Relaxed structures from a DFT study of RhCl(PF3) adsorbed on Rh(111) precovered with 4.0 CO per nm²

They can include metastable forms and reference structures, such as a clean host or a free molecule. Learned potentials proposed many of the starting structures, and made any amorphous part.

A slab (C4ClF3O4PRh65), relaxed in rev-vdW-DF2 with the first 32 atoms held:
78
Lattice="10.7803 0 0 -5.3901 9.336 0 0 0 25" pbc="T T F"
Rh 0 1.556 6
Rh 2.695 1.556 6
Rh 5.39 1.556 6
Rh 8.085 1.556 6
Rh -1.347 3.89 6
Rh 1.347 3.89 6
Rh 4.043 3.89 6
Rh 6.738 3.89 6
Rh -2.695 6.224 6
Rh 0 6.224 6
Rh 2.695 6.224 6
Rh 5.39 6.224 6
Rh -4.043 8.558 6
Rh -1.348 8.558 6
Rh 1.348 8.558 6
Rh 4.043 8.558 6
Rh 1.347 0.778 8.2
Rh 4.043 0.778 8.2
Rh 6.738 0.778 8.2
Rh 9.433 0.778 8.2
Rh 0 3.112 8.2
Rh 2.695 3.112 8.2
Rh 5.39 3.112 8.2
Rh 8.085 3.112 8.2
Rh -1.347 5.446 8.2
Rh 1.347 5.446 8.2
Rh 4.043 5.446 8.2
Rh 6.738 5.446 8.2
Rh -2.695 7.78 8.2
Rh 0 7.78 8.2
Rh 2.695 7.78 8.2
Rh 5.39 7.78 8.2
Rh 1.346 2.34 10.366
Rh 4.033 2.342 10.375
Rh 6.734 2.343 10.356
Rh 9.428 2.337 10.363
Rh 0.02 4.662 10.36
Rh 2.693 4.679 10.386
Rh 5.396 4.665 10.359
Rh 8.076 4.667 10.356
Rh -1.346 7.014 10.378
Rh 1.347 7.003 10.354
Rh 4.033 6.999 10.386
Rh 6.726 7.007 10.375
Rh -2.682 9.329 10.394
Rh -0.01 9.329 10.377
Rh 2.71 9.322 10.359
Rh 5.385 9.334 10.366
Rh 1.327 3.925 12.511
Rh 6.733 3.893 12.503
Rh -0.056 6.164 12.511
Rh 1.371 8.638 12.51
Rh 4.003 8.558 12.511
Rh 5.4 1.559 12.589
Rh 8.066 1.559 12.589
Rh -1.359 3.905 12.59
Rh 4.04 3.904 12.587
Rh -2.693 6.214 12.589
Rh 5.378 6.22 12.587
Rh -1.32 8.542 12.602
Rh -0.008 1.56 12.685
Rh 2.666 1.562 12.659
Rh -4.062 8.58 12.66
Rh 2.695 6.224 12.793
C 4.047 2.349 13.994
C 9.387 2.36 14.016
C 6.728 6.991 13.994
C 1.308 0.803 14.126
Rh 0.883 7.274 14.507
P 2.899 6.126 15.026
Cl -1.055 8.391 15.016
O 4.146 2.386 15.172
O 9.283 2.42 15.193
O 6.747 6.886 15.172
O 1.327 0.793 15.302
F 4.256 5.324 15.284
F 2.062 5.196 16.012
F 3.325 7.333 15.97

A slab (C4ClF3O4PRh65), relaxed in rev-vdW-DF2 with the first 32 atoms held:
78
Lattice="10.7803 0 0 -5.3901 9.336 0 0 0 25" pbc="T T F"
Rh 0 1.556 6
Rh 2.695 1.556 6
Rh 5.39 1.556 6
Rh 8.085 1.556 6
Rh -1.347 3.89 6
Rh 1.347 3.89 6
Rh 4.043 3.89 6
Rh 6.738 3.89 6
Rh -2.695 6.224 6
Rh 0 6.224 6
Rh 2.695 6.224 6
Rh 5.39 6.224 6
Rh -4.043 8.558 6
Rh -1.348 8.558 6
Rh 1.348 8.558 6
Rh 4.043 8.558 6
Rh 1.347 0.778 8.2
Rh 4.043 0.778 8.2
Rh 6.738 0.778 8.2
Rh 9.433 0.778 8.2
Rh 0 3.112 8.2
Rh 2.695 3.112 8.2
Rh 5.39 3.112 8.2
Rh 8.085 3.112 8.2
Rh -1.347 5.446 8.2
Rh 1.347 5.446 8.2
Rh 4.043 5.446 8.2
Rh 6.738 5.446 8.2
Rh -2.695 7.78 8.2
Rh 0 7.78 8.2
Rh 2.695 7.78 8.2
Rh 5.39 7.78 8.2
Rh -0.005 0.011 10.349
Rh 2.692 0.007 10.359
Rh 5.381 0.003 10.363
Rh 8.078 0.019 10.358
Rh -1.343 2.335 10.388
Rh 1.33 2.333 10.379
Rh 4.037 2.338 10.36
Rh 6.748 2.334 10.362
Rh -2.697 4.671 10.372
Rh -0.01 4.676 10.371
Rh 2.679 4.672 10.354
Rh 5.39 4.682 10.387
Rh -1.336 6.993 10.385
Rh 1.338 7.005 10.367
Rh 4.043 7.009 10.375
Rh 6.728 7 10.384
Rh 8.104 1.536 12.512
Rh 2.662 1.565 12.516
Rh 1.357 3.878 12.518
Rh 2.697 6.22 12.526
Rh -3.974 8.549 12.518
Rh 3.961 8.56 12.495
Rh -1.349 3.878 12.593
Rh 4.02 3.893 12.59
Rh -2.703 6.239 12.591
Rh 5.349 6.261 12.606
Rh -1.368 8.572 12.593
Rh 1.348 8.572 12.589
Rh 5.379 1.58 12.655
Rh 6.72 3.875 12.657
Rh 0.028 6.21 12.685
Rh 0.007 1.549 12.78
C 5.389 0.042 14.002
C 8.072 4.642 13.993
C 5.331 3.122 14.067
C 0.199 6.201 14.524
Rh 5.332 8.808 14.519
P 0.182 1.765 15.01
Cl 5.189 6.557 15.008
O 5.228 3.186 15.241
F 0.587 3.314 15.2
O -2.609 4.715 15.172
O -0.007 9.272 15.181
O 0.304 6.209 15.668
F 1.332 1.302 16.025
F 9.705 1.858 15.966

A slab (C4ClF3O4PRh65), relaxed in rev-vdW-DF2 with the first 32 atoms held:
78
Lattice="10.7803 0 0 -5.3901 9.336 0 0 0 25" pbc="T T F"
Rh 0 1.556 6
Rh 2.695 1.556 6
Rh 5.39 1.556 6
Rh 8.085 1.556 6
Rh -1.347 3.89 6
Rh 1.347 3.89 6
Rh 4.043 3.89 6
Rh 6.738 3.89 6
Rh -2.695 6.224 6
Rh 0 6.224 6
Rh 2.695 6.224 6
Rh 5.39 6.224 6
Rh -4.043 8.558 6
Rh -1.348 8.558 6
Rh 1.348 8.558 6
Rh 4.043 8.558 6
Rh 1.347 0.778 8.2
Rh 4.043 0.778 8.2
Rh 6.738 0.778 8.2
Rh 9.433 0.778 8.2
Rh 0 3.112 8.2
Rh 2.695 3.112 8.2
Rh 5.39 3.112 8.2
Rh 8.085 3.112 8.2
Rh -1.347 5.446 8.2
Rh 1.347 5.446 8.2
Rh 4.043 5.446 8.2
Rh 6.738 5.446 8.2
Rh -2.695 7.78 8.2
Rh 0 7.78 8.2
Rh 2.695 7.78 8.2
Rh 5.39 7.78 8.2
Rh 1.353 7.008 10.347
Rh 8.086 0.003 10.376
Rh 10.773 0.001 10.366
Rh 1.347 2.338 10.353
Rh 4.042 2.338 10.371
Rh 6.738 2.336 10.366
Rh 9.408 2.325 10.377
Rh 0.004 4.667 10.359
Rh 2.693 4.684 10.389
Rh 5.392 4.669 10.352
Rh 8.078 4.669 10.365
Rh -1.339 7.004 10.373
Rh 4.035 6.996 10.383
Rh 6.719 7.001 10.358
Rh -2.677 9.333 10.374
Rh -0.005 9.33 10.383
Rh 1.301 3.881 12.52
Rh -0.008 6.189 12.492
Rh 5.368 6.211 12.511
Rh 1.354 8.589 12.511
Rh 0.007 1.585 12.593
Rh 2.679 1.575 12.585
Rh 5.388 1.56 12.596
Rh -1.33 3.888 12.591
Rh 4.039 3.915 12.589
Rh 6.722 3.909 12.589
Rh -2.71 6.25 12.58
Rh -1.376 8.541 12.603
Rh -4.025 8.555 12.596
Rh 4.04 8.554 12.595
Rh 8.057 1.55 12.689
Rh 2.687 6.233 12.785
C 4.03 2.362 13.958
C -2.716 4.71 13.951
C -5.35 9.333 13.952
C 7.841 1.478 14.523
Rh 0.879 7.207 14.545
P 2.988 6.233 15.014
Cl -1.133 8.274 14.991
O 0.028 0.016 15.14
O 4.033 2.358 15.144
O -2.693 4.709 15.138
F 4.541 5.835 15.18
O 7.712 1.419 15.665
F 2.454 5.051 15.916
F 3.127 7.407 16.093

A slab (C4ClF3O4PRh65), relaxed in rev-vdW-DF2 with the first 32 atoms held:
78
Lattice="10.7803 0 0 -5.3901 9.336 0 0 0 25" pbc="T T F"
Rh 0 1.556 6
Rh 2.695 1.556 6
Rh 5.39 1.556 6
Rh 8.085 1.556 6
Rh -1.347 3.89 6
Rh 1.347 3.89 6
Rh 4.043 3.89 6
Rh 6.738 3.89 6
Rh -2.695 6.224 6
Rh 0 6.224 6
Rh 2.695 6.224 6
Rh 5.39 6.224 6
Rh -4.043 8.558 6
Rh -1.348 8.558 6
Rh 1.348 8.558 6
Rh 4.043 8.558 6
Rh 1.347 0.778 8.2
Rh 4.043 0.778 8.2
Rh 6.738 0.778 8.2
Rh 9.433 0.778 8.2
Rh 0 3.112 8.2
Rh 2.695 3.112 8.2
Rh 5.39 3.112 8.2
Rh 8.085 3.112 8.2
Rh -1.347 5.446 8.2
Rh 1.347 5.446 8.2
Rh 4.043 5.446 8.2
Rh 6.738 5.446 8.2
Rh -2.695 7.78 8.2
Rh 0 7.78 8.2
Rh 2.695 7.78 8.2
Rh 5.39 7.78 8.2
Rh 5.388 4.669 10.343
Rh 10.773 0 10.362
Rh -1.342 2.331 10.387
Rh 1.344 2.341 10.362
Rh 4.035 2.341 10.373
Rh 6.741 2.34 10.364
Rh 0.018 4.668 10.352
Rh 2.693 4.679 10.388
Rh 8.082 4.662 10.364
Rh -1.342 7.009 10.378
Rh 1.349 7.001 10.362
Rh 4.032 6.998 10.388
Rh 6.728 7.005 10.373
Rh -2.676 9.325 10.383
Rh -0.003 9.328 10.378
Rh 2.704 9.32 10.351
Rh 1.304 3.898 12.512
Rh -0.062 6.163 12.514
Rh 1.369 8.643 12.514
Rh 4.014 8.592 12.512
Rh 2.67 1.562 12.593
Rh 5.381 1.555 12.592
Rh 8.071 1.554 12.597
Rh -1.353 3.904 12.598
Rh 4.042 3.917 12.58
Rh 6.733 3.893 12.585
Rh -2.698 6.233 12.593
Rh 5.368 6.212 12.581
Rh -4.06 8.577 12.593
Rh -1.339 8.553 12.6
Rh 0.014 1.548 12.7
Rh 2.683 6.231 12.789
C 4.029 2.341 13.951
C 8.047 3.134 13.985
C 6.725 7.011 13.952
C 0.217 1.431 14.532
Rh 0.873 7.279 14.505
P 2.888 6.122 15.02
Cl -1.069 8.398 15.011
O 4.011 2.35 15.137
O 6.71 7.023 15.138
O 8.051 3.131 15.17
F 4.251 5.328 15.282
O 0.329 1.366 15.676
F 2.053 5.181 15.997
F 3.304 7.325 15.976

A slab (C4ClF3O4PRh65), relaxed in rev-vdW-DF2 with the first 32 atoms held:
78
Lattice="10.7803 0 0 -5.3901 9.336 0 0 0 25" pbc="T T F"
Rh 0 1.556 6
Rh 2.695 1.556 6
Rh 5.39 1.556 6
Rh 8.085 1.556 6
Rh -1.347 3.89 6
Rh 1.347 3.89 6
Rh 4.043 3.89 6
Rh 6.738 3.89 6
Rh -2.695 6.224 6
Rh 0 6.224 6
Rh 2.695 6.224 6
Rh 5.39 6.224 6
Rh -4.043 8.558 6
Rh -1.348 8.558 6
Rh 1.348 8.558 6
Rh 4.043 8.558 6
Rh 1.347 0.778 8.2
Rh 4.043 0.778 8.2
Rh 6.738 0.778 8.2
Rh 9.433 0.778 8.2
Rh 0 3.112 8.2
Rh 2.695 3.112 8.2
Rh 5.39 3.112 8.2
Rh 8.085 3.112 8.2
Rh -1.347 5.446 8.2
Rh 1.347 5.446 8.2
Rh 4.043 5.446 8.2
Rh 6.738 5.446 8.2
Rh -2.695 7.78 8.2
Rh 0 7.78 8.2
Rh 2.695 7.78 8.2
Rh 5.39 7.78 8.2
Rh 8.087 4.66 10.35
Rh 10.773 0.002 10.364
Rh 1.343 2.338 10.367
Rh 4.038 2.346 10.366
Rh 6.735 2.337 10.365
Rh 9.428 2.339 10.37
Rh -0.002 4.666 10.364
Rh 2.701 4.667 10.377
Rh 5.394 4.663 10.361
Rh -1.345 7.005 10.366
Rh 1.363 6.996 10.377
Rh 4.041 7.005 10.373
Rh 6.725 7.006 10.373
Rh -2.691 9.327 10.356
Rh 0.011 9.328 10.365
Rh 2.699 9.335 10.379
Rh -1.368 3.948 12.517
Rh 4.045 3.897 12.522
Rh -0.066 6.203 12.537
Rh -1.346 8.588 12.535
Rh 1.309 8.582 12.522
Rh 2.697 1.539 12.592
Rh 5.362 1.554 12.587
Rh 1.325 3.899 12.588
Rh 6.735 3.887 12.593
Rh -2.69 6.209 12.601
Rh 2.714 6.208 12.616
Rh 5.38 6.22 12.591
Rh -4.029 8.554 12.588
Rh 4.018 8.585 12.581
Rh -0.016 1.556 12.673
Rh 8.079 1.562 12.68
C 1.371 2.339 14
C 6.695 2.362 14.013
C -4.029 7.001 13.963
C 9.44 0.765 14.083
Rh 1.112 7.125 14.568
Cl 3.082 5.867 14.935
O 6.727 7.009 15.149
O 1.475 2.415 15.178
O 6.58 2.391 15.191
O 9.428 0.627 15.255
F -1.458 8.941 15.511
P -0.319 7.941 15.96
F -1.208 6.919 16.75
F 0.246 8.78 17.159
